Relaxed structures: Fm-3m NbC(100) on Im-3m Ta(110)

3 cells of NbC(100) on 4 of Ta(110), with [011] along [001]; the film is strained by +4.1% and −1.9% in the plane and −0.2% along its normal. The learned potential PET-MAD placed the film on the substrate, for up to three pairs of terminations. DFT then relaxed up to 6 Å on each side of the interface, with the rest of the substrate held and the rest of the film rigid, and the same atoms of each slab alone.

The interface (18 C, 18 Nb and 20 Ta atoms), relaxed in r2SCAN+rVV10:
56
Lattice="1.9018 2.6896 0 -7.6072 5.3791 0 0 0 35.84" pbc="T T F"
Ta -0.95 2.687 6.539
Ta -4.754 5.377 6.539
Ta -1.901 5.377 6.539
Ta -5.705 8.066 6.539
Ta 0.951 1.344 8.744
Ta -2.852 4.034 8.744
Ta 0 4.034 8.744
Ta -3.803 6.723 8.744
Ta 0 0 11.108
Ta -3.804 2.69 11.108
Ta -0.951 2.69 11.108
Ta -4.755 5.379 11.108
Ta -2.852 4.033 13.324
Ta -1.866 1.319 13.379
Ta -5.739 4.058 13.38
Ta -6.655 6.723 13.442
Ta -1.9 5.377 15.637
Ta -1.024 2.741 15.729
Ta -4.677 5.324 15.729
Ta -5.703 8.066 15.961
C -0.613 4.467 17.341
C -3.185 6.286 17.342
Nb -2.85 4.032 18.049
C -5.703 8.066 18.113
Nb -0.269 2.207 18.249
Nb -5.431 5.857 18.249
C -2.85 4.031 20.229
Nb -0.657 4.497 20.337
Nb -3.142 6.255 20.336
C -0.32 2.242 20.352
C -5.38 5.821 20.352
Nb -5.702 8.066 20.368
Nb -0.312 2.237 22.521
Nb -2.85 4.031 22.466
C -0.637 4.484 22.51
Nb -5.388 5.827 22.521
C -3.161 6.269 22.51
C -5.703 8.066 22.567
C -0.314 2.237 24.753
C -2.85 4.03 24.753
Nb -0.631 4.479 24.753
C -5.385 5.824 24.753
Nb -3.167 6.272 24.753
Nb -5.702 8.065 24.753
Nb -0.313 2.239 26.944
Nb -2.849 4.032 26.944
Nb -5.385 5.825 26.944
C -0.631 4.479 27.006
C -3.166 6.272 27.006
C -5.702 8.065 27.006
Nb -2.533 1.791 29.06
Nb -5.069 3.584 29.06
Nb -7.604 5.377 29.06
C -0.314 2.236 29.263
C -2.849 4.029 29.263
C -5.385 5.822 29.263

The strained slab of Fm-3m NbC(100) alone (18 C and 18 Nb atoms), relaxed in r2SCAN+rVV10:
36
Lattice="1.9018 2.6896 0 -7.6072 5.3791 0 0 0 25.6" pbc="T T F"
C -0.628 4.477 7.216
C -3.163 6.27 7.216
C -5.699 8.063 7.216
Nb -0.31 2.236 7.391
Nb -2.846 4.029 7.391
Nb -5.382 5.822 7.391
C -0.31 2.236 9.447
C -2.846 4.029 9.447
C -5.382 5.822 9.447
Nb -0.628 4.478 9.517
Nb -3.164 6.271 9.517
Nb -5.699 8.064 9.517
Nb -0.315 2.239 11.671
Nb -2.85 4.032 11.671
C -0.633 4.48 11.719
Nb -5.386 5.825 11.671
C -3.168 6.273 11.719
C -5.704 8.066 11.719
C -0.31 2.235 13.919
C -2.846 4.028 13.919
Nb -0.627 4.476 13.919
C -5.382 5.821 13.919
Nb -3.163 6.269 13.919
Nb -5.699 8.062 13.919
Nb -0.31 2.236 16.111
Nb -2.846 4.03 16.111
Nb -5.381 5.823 16.111
C -0.627 4.476 16.172
C -3.163 6.269 16.172
C -5.699 8.063 16.172
Nb -2.529 1.788 18.227
Nb -5.065 3.581 18.227
Nb -7.601 5.375 18.227
C -0.31 2.234 18.43
C -2.846 4.027 18.43
C -5.382 5.82 18.43
